Relaxed structures: amorphous As50Sn15Te35

A learned potential made each cell by melting and quenching, and DFT then relaxed it at 0 K.

A cell of the glass, with its volume free (As50Sn15Te35), relaxed in r2SCAN+rVV10:
100
Lattice="14.5117 0 0 0 14.5117 0 0 0 14.5117" pbc="T T T"
As 4.748 6.501 0.023
Te 9.826 8.924 0.028
As 5.405 8.959 0.055
Te 4.417 13.391 0.357
Sn 13.925 0.97 0.494
Sn 5.565 1.697 0.544
As 8.584 6.614 0.514
Te 3.07 3.346 0.568
As 7.034 3.99 0.582
Te 12.023 4.579 0.655
As 10.031 2.171 0.809
Te 12.52 8.728 0.801
Te 14.415 12.585 0.767
Te 8.078 0.196 1.025
As 1.683 6.603 1.739
As 2.718 10.355 1.718
As 0.801 8.859 1.986
As 10.109 5.606 2.202
As 8.624 3.569 2.438
As 1.749 0.586 2.484
As 4.7 9.004 2.461
As 9.563 11.845 2.603
Te 13.416 3.597 2.979
As 3.819 6.744 2.974
As 2.749 2.785 3.118
As 9.488 9.423 3.053
Te 6.999 11.991 3.274
Sn 3.883 13.477 3.279
As 11.888 9.006 3.425
As 12.577 11.422 3.413
Te 5.133 1.67 3.611
Te 11.229 0.41 3.738
Sn 8.463 1.266 4.402
Te 7.338 6.661 4.359
As 0.163 8.781 4.35
As 0.404 14.442 4.432
As 0.251 11.221 4.664
As 10.706 12.499 4.714
Sn 6.582 9.532 4.918
Te 13.293 5.627 5.035
Sn 2.522 7.779 5.046
As 0.248 2.241 5.258
As 5.777 5.005 5.71
Sn 10.187 6.843 5.729
Te 9.407 9.721 5.858
Te 9.719 3.503 6.027
Te 1.374 5.464 6.202
As 2.127 13.989 6.2
Te 3.973 9.784 6.368
Te 7.276 13.897 6.622
As 2.285 1.935 6.683
As 12.866 14.161 6.79
Te 12.716 8.117 7.113
As 14.067 11.188 7.054
As 13.233 2.06 7.209
As 7.318 3.764 7.223
As 4.547 6.12 7.614
As 1.512 9.857 7.845
As 0.435 13.327 7.886
As 4.653 12.162 8.338
Sn 9.523 1.656 8.404
As 6.505 7.287 8.62
As 0.699 1.805 8.683
Te 9.754 6.853 8.714
As 6.711 0.759 8.809
Te 11.271 13.763 8.843
Te 4.684 3.844 8.893
Sn 0.407 7.504 8.85
As 4.332 14.492 9.009
As 11.902 5.246 9.102
As 7.716 5.216 9.239
As 8.416 11.919 9.175
Te 0.696 4.338 9.521
Sn 11.809 10.435 9.563
Te 2.602 11.29 9.741
As 6.183 11.03 9.911
Te 10.859 3.269 10.458
As 8.051 13.999 10.507
Te 3.091 7.455 10.568
Sn 13.337 0.542 10.9
As 5.657 7.899 10.914
Te 13.527 8.614 11.294
Te 9.474 10.702 11.326
Te 13.795 12.103 11.267
Sn 3.308 4.553 11.38
As 12.298 6.269 11.381
As 4.266 14.213 11.454
As 6.262 12.759 11.68
Te 5.657 1.846 12.024
Te 14.148 4.566 12.15
Te 5.999 5.68 12.376
Te 1.258 1.173 12.697
Te 9.664 5.406 12.935
Sn 1.788 12.83 13.021
Te 11.486 0.436 13.117
As 8.604 3.016 13.437
Sn 11.966 12.063 13.592
As 2.402 7.117 13.9
As 3.072 9.58 13.883
Sn 7.019 12.018 14.418

A cell of the glass, with its volume free (As50Sn15Te35), relaxed in r2SCAN+rVV10:
100
Lattice="14.478 0 0 0 14.478 0 0 0 14.478" pbc="T T T"
Te 3.018 4.349 0.151
Te 10.075 13.835 0.182
As 4.662 1.171 0.808
As 14.059 5.018 0.806
As 9.34 9.173 1.306
Te 7.179 1.477 1.547
Te 6.412 6.478 1.501
As 1.623 8.29 1.609
Sn 9.656 4.737 1.693
Te 12.135 6.627 1.699
Te 11.43 10.721 1.692
As 3.554 9.777 1.883
As 1.59 1.857 1.973
As 3.802 13.609 1.971
Te 10.971 2.242 2.244
As 3.78 2.962 2.293
As 7.538 10.51 2.352
As 0.979 5.417 2.873
As 8.495 12.72 2.934
Te 13.989 13.776 3.145
As 14.468 3.171 3.376
As 14.447 9.008 3.355
As 2.057 0.078 3.612
Sn 5.942 13.328 3.638
Te 4.792 6.057 3.784
As 2.77 11.15 3.772
As 13.645 6.737 3.986
As 10.896 9.733 4.1
Sn 6.752 8.146 4.541
As 8.661 10.802 4.521
Sn 6.995 4.051 4.567
Te 9.135 6.183 4.68
As 11.364 2.079 4.819
Te 5.313 1.155 5.096
Te 1.851 9.137 5.175
Te 4.963 11.156 5.194
As 11.069 13.229 5.246
As 12.492 11.215 5.315
As 13.029 0.197 5.466
As 0.927 2.25 5.452
As 12.033 4.241 5.88
As 9.115 2.252 5.971
As 2.873 3.624 6.077
As 8.186 0.107 6.67
As 1.121 5.304 6.747
Sn 3.493 13.953 6.726
As 14.015 3.446 7.138
As 13.774 8.82 7.158
As 10.198 8.974 7.287
Te 6.302 4.352 7.408
Te 6.468 8.239 7.547
Sn 8.648 6 7.609
Te 0.154 12.877 7.648
As 12.053 10.569 7.668
Te 10.314 13.428 7.756
As 8.138 10.293 7.87
Te 10.524 3.335 7.956
As 12.626 6.76 7.967
As 2.121 11.161 7.978
Te 3.1 2.108 8.254
Sn 6.557 1.448 8.65
Te 5.494 12.916 8.657
Te 2.822 7.814 8.816
As 1.669 5.489 9.119
As 0.729 9.414 9.145
Sn 0.344 1.091 9.157
As 10.678 7.594 9.3
As 14.023 6.506 9.956
As 3.464 11.893 10.032
Te 9.071 1.478 10.312
As 8.486 9.928 10.278
As 2.03 13.793 10.607
Te 12.52 4.534 10.84
As 6.988 6.979 10.801
As 6.155 9.314 10.879
Te 8.604 12.468 10.908
Te 12.007 9.009 11.207
Te 12.464 14.286 11.248
Sn 0.012 12.075 11.447
Te 5.063 1.559 11.569
Te 4.725 5.928 11.666
Te 0.932 2.402 12.025
Te 2.319 9.633 12.439
As 2.821 0.586 12.569
As 8.426 2.608 12.577
Sn 10.964 12.062 12.555
Sn 11.782 6.544 12.828
Te 8.557 6.905 13.007
Te 0.385 6.5 13.222
As 6.261 9.594 13.347
Te 5.688 12.169 13.277
Sn 5.731 3.766 13.42
As 8.78 9.548 13.4
Te 10.718 3.291 13.628
As 7.905 0.406 13.698
Sn 13.412 0.954 13.754
As 0.331 9.047 14.073
Sn 4.059 7.181 14.335
Te 0.472 12.717 14.343
Sn 3.131 11.595 14.427

A cell of the glass, with its volume free (As50Sn15Te35), relaxed in r2SCAN+rVV10:
100
Lattice="14.3779 0 0 0 14.3779 0 0 0 14.3779" pbc="T T T"
As 6.829 12.201 0.096
As 13.999 1.557 0.18
As 13.988 13.452 0.5
Te 9.197 4.201 0.93
As 6.536 0.129 1.037
As 14.007 7.891 0.993
Te 3.442 9.592 0.979
As 11.752 1.668 1.266
As 12.374 6.101 1.474
Te 12.408 9.953 1.514
As 10.018 12.837 1.481
As 6.772 3.55 1.781
As 3.618 5.478 1.852
As 6.094 5.955 1.897
As 1.55 13.446 2.05
As 8.752 0.502 2.163
As 14.247 4.575 2.153
As 12.195 13.821 2.262
As 3.08 7.699 2.785
Sn 1.255 10.866 2.756
Te 4.124 1.848 2.896
Te 6.401 9.481 3.058
As 8.891 8.61 3.22
As 0.658 7.963 3.289
Te 12.579 2.972 3.387
As 1.91 2.898 3.603
Te 7.004 13.758 3.763
As 7.549 3.629 4.133
As 0.314 13.922 4.135
As 0.176 5.718 4.342
As 6.259 5.723 4.392
As 10.08 5.274 4.772
Te 9.662 10.583 4.843
As 2.506 4.924 4.865
Te 3.353 10.933 4.89
Te 13.526 11.612 4.986
As 8.346 7.003 5.054
Sn 5.821 1.755 5.31
Sn 4.556 8.194 5.341
Te 11.509 0.513 5.41
Sn 6.812 11.218 5.497
Te 11.687 7.329 5.579
As 1.056 2.028 5.801
Te 2.365 14.13 5.805
As 9.428 13.782 6.443
Sn 1.039 10.04 6.493
As 1.994 3.961 7.147
As 10.104 4.3 7.091
Sn 9.534 8.583 7.224
As 8.07 2.886 7.316
Te 2.19 7.393 7.322
As 4.417 3.396 7.403
Sn 13.386 0.619 7.71
Te 6.552 9.097 7.666
Te 5.461 13.683 7.663
Te 5.545 5.767 7.824
As 10.476 12.045 7.885
Sn 13.479 6.631 8.036
As 9.308 1.011 8.281
As 13.105 9.373 8.435
As 9.241 6.115 8.579
Te 1.69 11.732 8.721
Te 12.674 3.228 8.79
As 8.246 11.925 8.982
Sn 4.466 10.951 9.103
As 7.406 14.274 9.411
Te 1.561 0.994 9.596
Te 12.083 13.224 9.58
Sn 7.394 4.109 9.687
Te 4.832 2.549 9.888
As 11.267 6.358 9.925
As 0.742 9.24 9.852
Sn 3.34 6.079 9.952
As 11.3 8.828 10.139
As 0.005 2.791 10.754
As 3.71 8.754 10.847
Sn 8.281 8.633 10.936
Te 10.175 2.834 10.976
Te 0.289 6.606 10.995
Te 4.836 13.038 11.064
As 8.989 11.244 11.214
Te 14.322 10.533 12.037
As 1.412 0.003 12.11
As 13.488 0.938 12.2
Sn 9.882 5.597 12.346
As 12.511 8.641 12.344
As 7.647 13.061 12.282
Te 6.013 5.634 12.454
Te 5.763 8.493 12.464
Te 1.99 4.102 12.764
Te 6.293 1.787 13.005
Sn 1.938 8.254 13.051
Sn 9.009 2.113 13.392
Te 10.118 13.719 13.367
Te 12.404 4.852 13.55
As 11.033 10.202 13.643
Te 2.906 1.573 13.681
Te 4.285 12.263 13.679
As 3.558 5.911 13.787
Te 9.171 8.345 13.856

A cell of the glass, with its volume free (As50Sn15Te35), relaxed in r2SCAN+rVV10:
100
Lattice="14.4302 0 0 0 14.4302 0 0 0 14.4302" pbc="T T T"
As 0.666 6.376 0.284
Sn 7.749 10.265 0.426
Te 5.884 1.945 0.675
As 1.687 2.244 0.744
Te 12.663 14.413 1.031
As 0.876 8.718 1.168
Te 8.661 13.062 1.256
Te 8.904 5.991 1.356
As 11.959 10.318 1.392
Te 2.091 12.618 1.506
Te 4.531 5.871 1.964
Sn 1.827 4.708 2.126
Sn 5.808 13.732 2.289
As 9.783 9.724 2.447
As 1.16 0.483 2.494
Te 8.356 3.591 2.594
As 12.53 6.55 2.601
As 13.397 8.865 2.779
Te 12.538 2.108 3.28
Te 2.537 8.6 3.277
As 8.825 11.706 3.514
As 3.31 0.741 3.706
Sn 5.663 3.731 3.682
Sn 9.888 0.941 3.92
As 14.373 5.569 3.937
Te 5.474 11.111 3.96
Sn 2.573 11.598 4.164
Te 13.903 11.842 4.364
Te 6.748 0.939 4.598
Te 2.932 3.159 4.623
As 11.074 6.564 4.659
As 10.107 8.918 4.813
Te 7.624 8.059 5.027
As 0.792 7.646 5.097
As 10.412 12.823 5.068
Sn 12.412 3.899 5.444
As 0.204 14.177 5.565
As 2.674 13.979 5.762
As 8.57 5.842 6.026
Sn 5.651 12.981 6.2
Te 6.056 4.966 6.408
Te 2.653 6.311 6.388
Te 9.996 2.319 6.468
As 8.453 12.662 6.612
As 12.503 6.992 6.658
As 13.292 10.974 6.814
Te 0.197 2.795 7.002
As 1.158 10.027 7.164
Sn 7.119 2.406 7.63
As 10.88 8.637 7.55
Sn 11.457 0.091 7.764
As 14.233 13.131 7.815
As 8.438 10.47 7.859
As 0.857 5.156 8.014
Te 3.715 2.421 8.148
As 11.328 5.243 8.095
Te 5.787 10.565 8.178
As 9.337 6.756 8.271
As 1.947 12.003 8.545
As 8.959 13.921 8.663
Te 0.545 8.394 9.132
Te 5.725 7.234 9.26
As 5.993 14.325 9.264
As 2.731 4.49 9.551
Sn 0.413 1.031 9.722
Te 8.385 4 9.835
Te 11.793 11.625 9.806
As 9.178 11.768 9.909
Te 12.044 1.878 10.016
As 3.683 0.583 10.05
Sn 12.046 8.562 10.093
As 5.966 4.887 10.418
Te 12.399 5.712 10.407
As 6.264 12.2 10.532
Te 0.683 11.029 10.678
As 6.195 9.028 11.127
Te 9.312 8.497 11.247
As 7.065 0.922 11.332
Te 1.291 3.309 11.36
As 3.807 9.653 11.458
Sn 10.367 0.338 11.748
As 4.07 12.122 11.673
As 4.778 1.809 11.868
Te 0.524 13.582 12.151
Te 2.372 6.709 12.744
Te 13.392 8.83 12.706
As 7.407 13.378 12.713
As 6.447 5.43 12.779
Sn 9.277 5.371 12.853
As 9.793 10.391 13.005
Te 12.373 12.888 12.998
As 6.238 7.811 13.301
As 3.888 8.625 13.737
As 4.045 0.507 13.804
Te 10.129 2.467 13.84
As 5.278 12.765 13.751
Sn 4.201 4.204 13.908
As 13.97 1.793 13.99
Te 12.462 3.952 14.094
As 11.205 8.704 14.137

A cell of the glass, with its volume free (As50Sn15Te35), relaxed in r2SCAN+rVV10:
100
Lattice="14.3269 0 0 0 14.3269 0 0 0 14.3269" pbc="T T T"
As 1.418 9.786 0.004
Sn 10.426 2.693 0.107
As 7.133 11.754 0.137
Te 3.761 8.575 0.165
Te 4.505 4.602 0.296
As 10.922 12.909 0.493
Sn 7.209 6.318 0.694
As 1.484 2.392 0.847
Te 10.077 7.174 0.851
Te 0.242 13.761 0.859
Te 12.58 4.718 0.952
As 2.047 4.824 1.191
As 6.996 9.508 1.155
As 9.417 9.685 1.339
Te 7.997 3.524 1.557
As 5.843 14.027 1.611
As 12.433 1.027 1.654
As 12.848 9.154 1.754
Te 4.275 12.065 2.231
As 13.875 2.881 2.347
As 0.819 9.871 2.454
As 11.904 12.164 2.715
Te 1.762 7.459 3.088
As 8.264 12.734 3.186
Te 5.82 6.546 3.278
Sn 13.07 6.888 3.283
As 9.326 0.619 3.507
Te 4.673 1.485 3.567
As 11.696 0.02 3.823
Sn 6.252 9.375 3.853
As 10.064 11.276 4.048
As 8.587 5.902 4.394
Te 9.105 8.48 4.409
Te 1.066 14.112 4.378
As 11.093 5.534 4.771
As 10.728 3.116 4.917
Te 2.282 3.402 5.003
Sn 3.96 13.324 5.022
Sn 0.318 11.386 5.343
Te 6.869 12.436 5.419
Te 6.368 2.521 5.454
Te 3.096 10.56 5.732
Te 12.763 8.524 5.81
Sn 1.888 7.732 6.07
Te 12.969 2.377 6.159
Te 0.5 5.103 6.225
Sn 8.616 0.327 6.286
Te 4.49 6.291 6.535
Te 10.579 12.163 6.453
As 1.239 0.737 6.839
As 8.042 5.461 6.762
As 9.187 3.238 6.868
As 11.85 6.248 6.982
Sn 9.62 9.271 7.291
Sn 4.013 3.181 7.45
As 3.604 0.361 7.477
Te 0.055 12.842 7.919
As 9.674 6.677 8.092
As 11.739 1.302 8.247
Te 6.758 9.67 8.207
As 10.919 3.593 8.635
Te 7.045 13.643 8.775
Te 2.926 9.023 9.016
As 13.484 9.66 8.964
As 4.171 6.677 9.097
Sn 2.737 12.599 9.159
Te 1.758 4.03 9.339
As 14.182 7.236 9.257
As 6.55 7.3 9.439
Te 6.056 3.351 9.534
As 11.128 9.455 9.691
Te 10.617 11.973 9.989
Te 13.368 2.17 10.196
As 9.193 3.032 10.298
Sn 7.734 11.285 10.427
Sn 5.549 0.701 10.798
As 9.879 0.721 10.874
As 1.474 8.017 10.961
Te 12.459 6.486 11.054
As 0.017 10.01 11.269
As 2.851 2.866 11.498
Te 1.467 14.015 11.471
As 13.146 13.023 11.553
As 6.335 7.641 11.86
Te 8.617 8.811 11.87
As 12.043 0.913 12.138
As 4.582 9.434 12.128
As 3.617 5.142 12.213
Te 9.648 4.715 12.285
As 5.678 11.6 12.393
As 12.575 8.723 12.49
Te 8.021 0.65 12.748
As 0.714 3.053 12.851
Sn 7.069 3.534 13.094
As 1.314 5.465 13.207
As 9.484 11.19 13.684
Sn 3.046 12.596 13.668
As 13.054 12.025 13.852
Te 4.361 0.825 14.018
As 14.064 7.942 14.299

A cell of the glass, with its volume free (As50Sn15Te35), relaxed in r2SCAN+rVV10:
100
Lattice="14.3578 0 0 0 14.3578 0 0 0 14.3578" pbc="T T T"
Sn 9.49 14.107 0.091
As 7.608 5.77 0.229
As 12.791 7.017 0.206
As 4.834 0.213 0.64
Te 2.276 5.304 1.188
Te 10.018 5.528 1.159
Te 3.884 9.231 1.188
As 7.229 11.83 1.212
Te 7.787 1.957 1.284
Te 2.752 13.227 1.506
Sn 0.704 0.936 1.608
Sn 4.986 6.503 1.96
Sn 10.491 2.814 2.233
Sn 12.723 12.328 2.244
As 5.82 10.31 2.606
Sn 3.348 2.62 2.664
Te 12.208 8.653 2.652
Te 7.728 8.474 2.857
Te 13.146 4.317 3.124
Te 10.624 14.197 3.128
As 1.022 5.832 3.435
Te 0.925 10.101 3.441
Te 5.854 3.717 3.529
As 8.967 5.755 4.013
As 11.558 10.543 4.417
Te 14.246 14.085 4.388
Sn 11.577 6.482 4.532
As 5.564 13.111 4.484
As 7.377 0.493 4.674
As 2.405 4.248 4.711
Te 4.198 7.432 4.716
As 2.955 11.285 4.684
As 3.829 0.494 4.83
Te 9.347 3.332 4.895
As 9.123 13.045 5.076
As 6.629 8.535 5.297
As 13.785 11.08 5.452
Sn 12.766 2.434 5.562
As 2.054 13.328 5.832
Sn 4.914 4.908 6.067
Te 0.018 7.324 6.169
As 10.96 8.845 6.172
Te 7.734 6.444 6.41
Te 1.037 3.204 6.605
As 2.737 9.681 6.568
As 5.871 12.307 6.892
As 4.55 1.403 7.046
As 6.955 0.782 7.101
Te 11.483 4.882 7.073
As 10.047 14.209 7.056
Te 8.96 10.179 7.166
As 13.136 9.321 7.349
As 12.133 12.902 7.303
As 4.974 10.032 7.579
As 4.046 13.543 8.012
Te 7.742 3.114 8.083
Te 13.647 0.491 8.201
As 13.727 5.742 8.209
Te 1.468 10.961 8.541
Te 2.862 5.768 8.707
Sn 10.581 2.478 8.843
Sn 9.014 12.655 9.147
As 5.049 7.219 9.244
As 12.666 7.62 9.467
Te 11.9 11.613 9.656
Te 8.857 8.379 9.775
As 3.82 10.691 9.757
Te 5.773 13.521 10.167
As 3.346 3.66 10.29
As 0.407 8.299 10.538
As 7.033 10.121 10.53
Te 6.241 5.348 10.684
Sn 7.019 1.708 10.772
Te 0.801 3.106 10.842
Te 9.794 0.562 10.931
As 3.739 8.463 10.966
Sn 13.022 14.032 11.038
Te 1.696 13.455 11.134
Te 10.054 4.31 11.428
As 12.031 6.086 11.425
As 8.625 11.387 11.95
As 4.095 5.136 12.173
As 13.81 9.864 12.239
Sn 8.705 6.848 12.295
As 1.118 6.679 12.35
Te 5.754 9.056 12.572
As 7.38 13.417 12.621
As 4.393 1.418 12.823
As 11.268 7.946 12.83
Te 1.695 11.208 12.815
Sn 1.642 1.361 13.033
As 13.66 5.148 13.05
As 7.38 3.519 13.536
As 4.902 3.554 13.932
As 5.536 12.419 13.891
As 0.446 8.419 14.041
Te 11.899 1.426 14.077
As 8.565 10.237 14.192
As 13.451 13.682 14.245
Te 10.96 11.469 14.315
